Relaxed point defects in CdZnS2 (P-4m2)

Each is one defect in a periodic cell, named by the atoms that it adds and removes. Nearby atoms may have rearranged, and its site needn't be the most stable one. Unless it was free, the lattice is the bulk crystal's, which may come from another functional.

As in place of one S atom (AsCd12S23Zn12, charge +3), loosely relaxed in r2SCAN:
48
Lattice="-3.9553 -7.9106 -5.7039 3.9553 -7.9106 5.7039 -7.9106 3.9553 5.7039" pbc="T T T"
Zn -6.34 -5.945 -2.282
S -1.953 -3.948 -1.556
S -1.971 -7.86 -1.47
S -5.923 -3.908 -1.471
S -5.928 -7.975 -1.442
S -1.843 -12.446 -1.213
Cd -3.965 -7.918 0.126
Cd -7.917 -3.979 0.074
Cd -3.903 -3.964 0.053
As -1.255 -13.432 0.786
S -0.034 -9.873 1.53
S -3.967 -9.95 1.606
S -3.863 -5.915 1.59
S 0.057 -5.824 1.61
S -7.824 -1.977 1.579
S -3.914 -1.989 1.615
S 0 -1.834 1.579
S -7.872 -5.964 1.662
Zn -9.873 -5.419 2.553
Zn -5.959 -9.957 2.839
Zn -2.001 -9.928 2.818
Zn -5.792 -5.872 2.843
Zn -1.907 -5.951 2.863
Zn -5.86 -1.976 2.859
Zn -1.971 -1.964 2.872
Zn -9.345 -1.953 3.23
S 1.959 -8.184 3.964
S -5.759 -7.928 4.013
S -1.929 -7.952 4.062
S -1.932 -3.96 4.092
S -5.923 -3.941 4.137
S -5.894 0.027 4.135
S -5.958 -11.86 4.219
Cd -7.714 -7.201 5.206
Cd 0.042 -8.134 5.563
Cd 3.782 -7.775 5.647
Cd -3.905 -3.939 5.644
Cd -3.843 -7.957 5.662
Cd -0.098 -3.895 5.71
Cd -7.82 -3.836 5.794
Cd -4.009 -0.054 5.813
Cd -7.861 0.102 5.755
S 0.535 -6.074 7.07
S -3.939 -5.964 7.171
S -3.947 -2.05 7.299
Zn -5.923 -6.104 8.373
Zn -5.909 -2.261 8.509
Zn -2.449 -5.901 8.867

As in place of one S atom (AsCd12S23Zn12, charge +2, atomic moments summing to 0.6 μB), relaxed in r2SCAN:
48
Lattice="-3.9553 -7.9106 -5.7039 3.9553 -7.9106 5.7039 -7.9106 3.9553 5.7039" pbc="T T T"
Zn -5.8 -5.903 -2.201
S -2.05 -11.821 -1.819
S -2.027 -7.913 -1.555
S -2.021 -3.915 -1.552
S -5.926 -7.986 -1.371
S -5.924 -3.827 -1.36
Cd -3.883 -11.797 -0.101
Cd 0.005 -7.981 0.006
Cd -7.963 -7.897 0.102
Cd -7.97 -3.949 0.088
Cd -0.03 -3.898 0.067
Cd -3.91 -7.932 0.151
Cd -3.911 -3.888 0.16
As -0.812 -13.809 1.334
S -0.055 -10.038 1.495
S -0.043 -5.951 1.504
S -0.034 -1.823 1.519
S -3.918 -9.972 1.611
S -7.887 -5.905 1.609
S -3.922 -5.914 1.626
S -7.886 -1.939 1.604
S -3.919 -1.862 1.645
Zn -9.908 -5.844 2.741
Zn -5.928 -9.886 2.788
Zn -1.957 -9.905 2.868
Zn -5.899 -5.908 2.863
Zn -1.944 -5.92 2.867
Zn -5.9 -1.972 2.862
Zn -1.944 -1.933 2.885
Zn -9.453 -1.958 3.236
S 1.917 -7.994 3.895
S -5.886 -11.874 4.088
S -5.872 -7.931 4.079
S -1.936 -7.911 4.112
S -5.937 -3.941 4.129
S -1.938 -3.939 4.121
S -5.943 0.005 4.172
Cd -7.971 -7.832 5.38
Cd 0.073 -7.966 5.603
Cd -3.914 -7.945 5.652
Cd -3.928 -3.919 5.652
S 0.865 -5.927 7.013
S -3.972 -5.952 7.188
S -3.946 -2.011 7.275
Zn -5.974 -6.026 8.395
Zn -5.969 -2.002 8.438
Zn -2.426 -5.957 8.834
Cd -4.044 -3.973 11.149

As in place of one S atom (AsCd24S47Zn24, charge -1), relaxed in r2SCAN:
96
Lattice="0 7.9106 11.4078 7.9106 -11.8659 0 7.9106 11.8659 0" pbc="T T T"
Cd 7.907 -11.836 0.019
Cd 7.908 -7.941 0.015
Cd 3.951 -3.951 0.012
Cd 11.868 -3.953 0.012
Cd 7.909 -3.936 0.013
Cd 3.92 0.021 0.012
Cd 7.908 0.012 0.004
Cd 11.896 0.018 0.01
Cd 3.925 3.941 0.012
Cd 11.894 3.94 0.011
Cd 7.909 7.904 0.007
As 7.912 -9.888 1.604
S 7.902 -5.885 1.583
S 3.958 -1.971 1.583
S 7.909 -1.952 1.587
S 11.861 -1.972 1.584
S 4.01 1.981 1.6
S 7.911 1.984 1.58
S 11.811 1.98 1.596
S 3.943 5.934 1.586
S 7.903 5.917 1.583
S 11.861 5.934 1.582
S 7.911 9.845 1.593
Zn 5.938 -5.919 2.859
Zn 9.862 -5.926 2.86
Zn 5.932 -1.966 2.863
Zn 9.887 -1.967 2.862
Zn 2.001 1.981 2.856
Zn 5.961 1.981 2.866
Zn 9.863 1.981 2.866
Zn 13.82 1.981 2.851
Zn 5.922 5.937 2.856
Zn 9.882 5.936 2.854
Zn 5.939 9.892 2.86
Zn 9.882 9.893 2.861
S 5.929 -3.936 4.145
S 9.886 -3.939 4.142
S 9.878 0.005 4.15
S 5.944 3.961 4.137
S 9.872 3.962 4.137
S 5.927 7.905 4.141
S 9.889 7.903 4.139
S 2.018 -0.025 4.167
S 5.947 0.005 4.151
S 13.807 -0.024 4.163
S 2.011 3.988 4.158
S 13.805 3.99 4.153
Cd 7.906 -7.918 5.671
Cd 7.909 -3.959 5.722
Cd 3.974 -0.013 5.738
Cd 7.913 -0.007 5.737
Cd 11.854 -0.014 5.736
Cd 3.97 3.974 5.72
Cd 7.909 3.97 5.722
Cd 11.848 3.972 5.719
Cd 3.951 7.914 5.716
Cd 7.909 7.921 5.711
Cd 11.863 7.913 5.716
Cd 7.912 11.873 5.676
S 7.903 -5.952 7.282
S 7.906 -1.985 7.302
S 3.954 1.99 7.284
S 7.91 1.993 7.291
S 11.866 1.989 7.285
S 3.966 5.939 7.297
S 7.901 5.948 7.301
S 11.836 5.938 7.296
S 3.947 9.878 7.305
S 7.907 9.898 7.286
S 11.866 9.877 7.304
S 7.91 13.843 7.28
Zn 5.929 -1.98 8.588
Zn 9.882 -1.98 8.589
Zn 5.924 1.988 8.562
Zn 9.895 1.988 8.563
Zn 1.975 5.921 8.555
Zn 5.926 5.944 8.582
Zn 9.873 5.947 8.58
Zn 13.829 5.92 8.55
Zn 5.932 9.895 8.563
Zn 9.882 9.896 8.562
Zn 5.934 13.838 8.558
Zn 9.887 13.839 8.558
S 5.922 0.025 9.81
S 9.896 0.025 9.811
S 1.978 3.945 9.836
S 13.84 3.946 9.833
S 5.93 3.966 9.842
S 9.887 3.968 9.841
S 1.981 7.881 9.813
S 13.835 7.88 9.812
S 5.923 11.867 9.843
S 9.896 11.868 9.842
S 5.925 7.923 9.852
S 9.89 7.925 9.852
Cd 7.911 11.863 11.404

As in place of one S atom (AsCd24S47Zn24, atomic moments summing to 0.6 μB), relaxed in r2SCAN:
96
Lattice="0 7.9106 11.4078 7.9106 -11.8659 0 7.9106 11.8659 0" pbc="T T T"
Cd 7.909 -4.004 0.028
Cd 11.866 -3.954 0.007
Cd 3.95 -3.945 0.008
Cd 3.951 0.019 0.02
Cd 7.903 -0.013 0.017
Cd 11.856 0.013 0.014
Cd 3.955 3.944 0.016
Cd 11.858 3.941 0.01
Cd 7.907 3.971 0.008
Cd 7.908 7.974 0.022
S 7.902 -6.034 1.558
S 3.954 -1.969 1.584
S 7.91 -2.008 1.585
S 11.867 -1.973 1.579
S 3.994 1.98 1.595
S 7.906 1.982 1.57
S 11.816 1.982 1.598
S 3.949 5.932 1.575
S 11.856 5.931 1.566
S 7.903 5.969 1.569
S 7.904 9.995 1.57
As 7.915 -9.886 1.692
Zn 5.921 -5.955 2.842
Zn 9.879 -5.955 2.846
Zn 5.928 5.938 2.849
Zn 9.882 5.938 2.846
Zn 5.93 -1.97 2.863
Zn 9.892 -1.973 2.86
Zn 2.057 1.985 2.917
Zn 5.956 1.988 2.857
Zn 9.856 1.984 2.862
Zn 13.764 1.977 2.904
Zn 5.929 9.909 2.865
Zn 9.886 9.911 2.859
S 5.937 -3.968 4.111
S 9.876 -3.967 4.112
S 5.943 0.013 4.139
S 9.883 0.006 4.138
S 5.944 3.963 4.136
S 9.872 3.963 4.131
S 5.942 7.916 4.116
S 9.872 7.918 4.113
S 2.004 -0.012 4.173
S 13.812 -0.012 4.175
S 2.005 3.982 4.179
S 13.807 3.973 4.168
Cd 7.907 -3.964 5.7
Cd 3.979 0.002 5.733
Cd 7.915 0 5.719
Cd 11.844 -0.002 5.734
Cd 3.981 3.976 5.727
Cd 7.91 3.966 5.72
Cd 11.834 3.966 5.724
Cd 15.814 3.951 5.698
Cd 3.955 7.904 5.685
Cd 7.908 7.916 5.708
Cd 11.858 7.904 5.686
Cd 7.91 11.879 5.702
S 7.904 -5.935 7.287
S 7.91 -1.986 7.286
S 3.956 1.993 7.287
S 7.91 1.98 7.293
S 11.866 1.99 7.29
S 3.971 5.948 7.295
S 7.901 5.94 7.293
S 11.834 5.94 7.289
S 3.96 9.869 7.274
S 7.902 9.896 7.279
S 11.853 9.872 7.276
S 7.909 13.851 7.287
Zn 5.921 -1.988 8.538
Zn 9.898 -1.986 8.541
Zn 1.981 5.92 8.547
Zn 13.824 5.914 8.54
Zn 5.927 1.992 8.559
Zn 9.893 1.991 8.559
Zn 5.935 5.935 8.584
Zn 9.869 5.936 8.579
Zn 5.931 9.896 8.559
Zn 9.874 9.892 8.556
Zn 5.936 13.847 8.564
Zn 9.886 13.848 8.562
S 5.899 -0.001 9.798
S 9.918 0.001 9.801
S 1.971 3.96 9.844
S 9.879 3.954 9.85
S 13.844 3.96 9.843
S 2.005 7.902 9.807
S 5.929 7.922 9.846
S 9.875 7.918 9.844
S 13.807 7.894 9.802
S 5.929 11.87 9.84
S 9.882 11.869 9.835
S 5.937 3.953 9.853
Cd 7.901 -3.876 11.297
Cd 7.908 -0.083 11.293

P in place of one S atom (Cd12PS23Zn12, charge +1), loosely relaxed in r2SCAN:
48
Lattice="-3.9553 -7.9106 -5.7039 3.9553 -7.9106 5.7039 -7.9106 3.9553 5.7039" pbc="T T T"
S -3.969 -9.017 -3.901
P -3.967 -6.785 -3.903
Zn -5.938 -6.087 -2.789
Zn -1.998 -9.679 -2.721
S -2.078 -11.812 -1.66
S -2.08 -4.039 -1.701
S -5.908 -4.029 -1.602
S -6.079 -7.895 -1.308
S -1.843 -7.868 -1.297
Cd -3.962 -11.89 0.05
Cd -7.867 -3.965 0.002
Cd -3.965 -3.948 0.01
Cd -3.966 -7.865 0.051
Cd -8.062 -7.857 0.208
S 0.009 -10.038 1.586
S -3.897 -9.884 1.556
S -3.973 -5.889 1.617
S -0.042 -5.809 1.585
S -7.86 -2.003 1.603
S -3.89 -1.978 1.595
S -7.961 -5.848 1.692
Zn -5.852 -9.894 2.787
Zn -9.862 -2.178 2.834
Zn -5.866 -1.996 2.845
Zn -1.981 -9.943 2.88
Zn -5.93 -5.898 2.882
Zn -2.025 -5.904 2.886
Zn -1.998 -1.817 2.989
S -5.8 -11.891 4.014
S 1.847 -7.941 3.955
S -5.873 -7.938 4.11
S -1.952 -7.927 4.095
S -1.916 -3.89 4.1
S -5.89 0.017 4.116
S -5.905 -3.939 4.179
Cd -7.927 -11.396 5.133
Cd -7.945 -7.683 5.414
Cd -7.973 -0.313 5.366
Cd -3.899 -7.959 5.712
Cd 0.01 -7.94 5.702
Cd -3.881 -3.926 5.684
Cd -7.753 -3.972 5.906
S -3.918 -5.943 7.231
S 0.044 -5.978 7.268
S -3.948 -2.005 7.34
Zn -5.873 -6.008 8.477
Zn -1.948 -5.958 8.481
Zn -5.966 -1.942 8.498

P in place of one S atom (Cd12PS23Zn12, charge +3), loosely relaxed in r2SCAN:
48
Lattice="-3.9553 -7.9106 -5.7039 3.9553 -7.9106 5.7039 -7.9106 3.9553 5.7039" pbc="T T T"
P -4.03 -7.422 -3.718
Zn -2.05 -9.876 -2.923
Zn -6.047 -6.298 -2.735
S -2.553 -7.551 -2.152
S -5.808 -4.162 -1.726
S -2.054 -11.757 -1.573
S -2.011 -3.823 -1.555
S -6.194 -8.089 -1.289
Cd -7.75 -4 -0.094
Cd -4.109 -7.849 0.05
Cd -4.022 -3.98 0.025
Cd -0.029 -3.811 -0.043
S -7.746 -1.947 1.431
S -3.85 -9.856 1.504
S 0.054 -9.913 1.61
S -3.958 -5.913 1.614
S -7.975 -5.814 1.65
S -0.027 -5.678 1.647
S -3.974 -2.027 1.607
S -0.271 -1.671 1.765
Zn -5.84 -9.843 2.713
Zn -1.971 -9.996 2.858
Zn -2.018 -5.988 2.909
Zn -5.934 -5.912 2.861
Zn 1.987 -5.852 2.907
Zn -5.896 -1.923 2.873
Zn -9.306 -1.668 2.973
Zn -2.223 -2.088 3.109
S -5.649 -11.864 3.899
S -1.883 -8.001 4.067
S -5.844 -7.923 4.078
S 2.015 -7.85 4.127
S -6.041 -3.917 4.145
S -5.975 0.062 4.145
S -2.007 -4.068 4.226
Cd -7.634 -11.553 5.214
Cd -7.863 -7.428 5.352
Cd -3.842 -7.82 5.622
Cd 0.037 -8.005 5.699
Cd -4.004 -3.914 5.718
Cd -0.035 -3.993 5.785
Cd -4.2 0.036 5.935
Cd -7.517 -3.806 6.119
S 0.079 -6.035 7.235
S -3.916 -5.919 7.253
S -3.976 -1.995 7.365
Zn -1.909 -5.978 8.442
Zn -5.819 -5.852 8.539

P in place of one S atom (Cd12PS23Zn12, charge +2, atomic moments summing to 0.5 μB), loosely relaxed in r2SCAN:
48
Lattice="-3.9553 -7.9106 -5.7039 3.9553 -7.9106 5.7039 -7.9106 3.9553 5.7039" pbc="T T T"
S -3.971 -8.981 -3.848
P -3.962 -6.846 -3.785
Zn -6.032 -6.076 -2.798
Zn -1.905 -9.699 -2.716
S -2.084 -11.8 -1.663
S -2.072 -4.048 -1.72
S -5.886 -4.029 -1.641
S -6.06 -7.898 -1.332
S -1.85 -7.862 -1.317
Cd -3.977 -11.856 0.037
Cd -7.798 -3.973 0.007
Cd -3.957 -3.974 -0.01
Cd -3.961 -7.885 0.078
Cd -8.048 -7.876 0.199
S -0.006 -10 1.6
S -3.94 -9.891 1.58
S -3.958 -5.892 1.607
S -0.021 -5.81 1.611
S -7.83 -1.998 1.579
S -3.919 -1.99 1.562
S -7.924 -5.861 1.677
Zn -5.896 -9.873 2.818
Zn -9.776 -2.164 2.816
Zn -2.008 -9.922 2.869
Zn -5.897 -5.894 2.888
Zn -2.019 -5.906 2.879
Zn -5.864 -1.996 2.858
Zn -2.118 -1.848 3.005
S 1.825 -7.93 3.993
S -5.765 -11.879 4.051
S -5.874 -7.921 4.125
S -1.976 -7.92 4.09
S -1.928 -3.892 4.093
S -5.885 0.018 4.12
S -5.911 -3.937 4.181
Cd -7.967 -0.409 5.337
Cd -7.944 -7.539 5.364
Cd -3.905 -7.924 5.721
Cd -0.05 -7.933 5.705
Cd -3.89 -3.94 5.685
Cd -7.753 -3.947 5.908
S 0.012 -5.959 7.248
S -3.922 -5.927 7.261
S -3.943 -2.014 7.333
Zn -5.893 -6.006 8.47
Zn -1.95 -5.955 8.497
Zn -5.927 -1.935 8.509
Cd -3.962 -3.954 10.837

P in place of one S atom (Cd24PS47Zn24, charge -1), relaxed in r2SCAN:
96
Lattice="0 7.9106 11.4078 7.9106 -11.8659 0 7.9106 11.8659 0" pbc="T T T"
Cd 3.951 -3.951 0.01
Cd 11.867 -3.953 0.01
Cd 7.908 -3.946 0.009
Cd 3.92 0.022 0.008
Cd 7.907 0.011 0.002
Cd 11.894 0.02 0.007
Cd 3.926 3.937 0.011
Cd 7.91 3.95 -0.001
Cd 11.894 3.938 0.01
Cd 7.909 7.912 0.007
Cd 7.906 -11.791 0.057
Cd 7.909 -7.988 0.056
P 7.909 -9.889 1.591
S 7.904 -5.9 1.576
S 3.957 -1.971 1.581
S 7.909 -1.959 1.583
S 11.862 -1.972 1.582
S 3.98 1.978 1.599
S 7.909 1.98 1.585
S 11.837 1.978 1.597
S 3.943 5.932 1.583
S 7.903 5.922 1.581
S 11.863 5.934 1.58
S 7.91 9.858 1.587
Zn 1.926 1.976 2.811
Zn 13.891 1.978 2.808
Zn 5.943 -5.927 2.855
Zn 9.862 -5.932 2.858
Zn 5.932 -1.97 2.86
Zn 9.887 -1.97 2.86
Zn 5.939 1.972 2.861
Zn 9.878 1.974 2.86
Zn 5.921 5.935 2.854
Zn 9.884 5.935 2.852
Zn 5.94 9.893 2.859
Zn 9.881 9.894 2.859
S 5.93 -3.942 4.139
S 9.885 -3.944 4.138
S 5.942 0 4.148
S 9.88 0.001 4.147
S 13.817 -0.014 4.148
S 1.999 3.972 4.142
S 5.938 3.956 4.134
S 9.877 3.958 4.133
S 13.816 3.975 4.139
S 5.926 7.904 4.138
S 9.889 7.905 4.137
S 2.006 -0.015 4.151
Cd 7.907 -7.915 5.67
Cd 7.909 -3.958 5.719
Cd 3.961 -0.007 5.726
Cd 7.912 -0.007 5.732
Cd 11.863 -0.008 5.725
Cd 3.956 3.966 5.71
Cd 7.908 3.966 5.715
Cd 11.86 3.965 5.709
Cd 3.95 7.914 5.716
Cd 7.909 7.919 5.709
Cd 11.866 7.913 5.716
Cd 7.911 11.871 5.676
S 7.902 -5.949 7.281
S 7.905 -1.984 7.299
S 3.957 1.988 7.286
S 7.909 1.991 7.29
S 11.861 1.987 7.286
S 3.956 5.935 7.293
S 7.901 5.944 7.297
S 11.846 5.934 7.293
S 3.944 9.882 7.3
S 7.906 9.897 7.285
S 11.866 9.882 7.299
S 7.91 13.843 7.279
Zn 5.93 -1.976 8.588
Zn 9.879 -1.978 8.589
Zn 5.929 1.98 8.568
Zn 9.89 1.98 8.569
Zn 1.967 5.929 8.56
Zn 5.922 5.941 8.573
Zn 9.878 5.942 8.573
Zn 13.834 5.928 8.559
Zn 5.929 9.893 8.56
Zn 9.883 9.895 8.56
Zn 5.934 13.838 8.557
Zn 9.887 13.839 8.557
S 5.936 0.019 9.825
S 9.881 0.018 9.825
S 1.976 3.947 9.834
S 13.84 3.947 9.833
S 5.929 3.965 9.839
S 9.887 3.965 9.839
S 1.966 7.889 9.824
S 5.923 7.92 9.847
S 9.891 7.921 9.847
S 13.847 7.89 9.824
S 5.924 11.866 9.842
S 9.895 11.867 9.843

P in place of one S atom (Cd24PS47Zn24, atomic moments summing to 0.6 μB), relaxed in r2SCAN:
96
Lattice="0 7.9106 11.4078 7.9106 -11.8659 0 7.9106 11.8659 0" pbc="T T T"
Cd 7.91 -4.005 0.023
Cd 11.866 -3.954 0.008
Cd 3.952 -3.948 0.009
Cd 3.953 0.021 0.018
Cd 7.905 -0.012 0.015
Cd 11.859 0.016 0.014
Cd 3.955 3.941 0.015
Cd 11.862 3.939 0.011
Cd 7.909 3.968 0.01
Cd 7.909 7.971 0.019
S 7.904 -6.033 1.559
S 3.953 -1.97 1.583
S 7.911 -2.01 1.584
S 11.868 -1.973 1.58
S 3.981 1.981 1.599
S 7.907 1.98 1.575
S 11.835 1.98 1.599
S 3.949 5.931 1.577
S 11.859 5.93 1.57
S 7.906 5.969 1.572
S 7.905 9.99 1.572
P 7.91 -9.887 1.688
Zn 5.925 -5.956 2.847
Zn 9.88 -5.955 2.849
Zn 9.884 5.938 2.85
Zn 5.93 -1.973 2.862
Zn 9.892 -1.974 2.86
Zn 1.99 1.983 2.866
Zn 5.949 1.983 2.865
Zn 9.869 1.978 2.862
Zn 13.828 1.976 2.866
Zn 5.929 5.939 2.851
Zn 5.93 9.909 2.868
Zn 9.887 9.91 2.864
S 5.938 -3.968 4.115
S 9.879 -3.966 4.115
S 5.942 0.005 4.141
S 9.885 0.002 4.14
S 5.939 3.964 4.137
S 9.875 3.961 4.133
S 5.943 7.916 4.121
S 9.874 7.918 4.119
S 1.994 -0.002 4.16
S 13.824 -0.003 4.165
S 1.997 3.967 4.162
S 13.818 3.962 4.158
Cd 7.909 -3.961 5.702
Cd 3.967 0.006 5.721
Cd 7.915 0 5.715
Cd 11.856 0.002 5.722
Cd 3.968 3.966 5.721
Cd 7.909 3.961 5.717
Cd 11.844 3.959 5.719
Cd 15.816 3.954 5.699
Cd 3.957 7.905 5.691
Cd 7.91 7.915 5.712
Cd 11.861 7.905 5.691
Cd 7.912 11.874 5.702
S 7.905 -5.933 7.286
S 7.909 -1.984 7.284
S 3.958 1.987 7.292
S 7.911 1.979 7.289
S 11.865 1.984 7.292
S 3.964 5.943 7.293
S 7.904 5.936 7.291
S 11.844 5.937 7.29
S 3.962 9.877 7.272
S 7.905 9.894 7.282
S 11.853 9.879 7.273
S 7.91 13.849 7.286
Zn 5.92 -1.985 8.54
Zn 9.899 -1.982 8.539
Zn 13.831 5.919 8.55
Zn 5.933 1.988 8.561
Zn 9.89 1.987 8.561
Zn 1.977 5.923 8.554
Zn 5.934 5.932 8.578
Zn 9.874 5.932 8.575
Zn 5.932 9.895 8.56
Zn 9.878 9.893 8.558
Zn 5.936 13.845 8.564
Zn 9.886 13.846 8.562
S 5.914 -0.003 9.811
S 9.906 -0.001 9.812
S 1.973 3.957 9.845
S 9.882 3.953 9.85
S 13.844 3.957 9.845
S 1.993 7.908 9.817
S 5.93 7.918 9.844
S 9.879 7.916 9.842
S 13.823 7.901 9.815
S 5.93 11.869 9.842
S 9.885 11.869 9.838
S 5.937 3.953 9.852
Cd 7.904 -3.841 11.348
Cd 7.911 -0.119 11.342
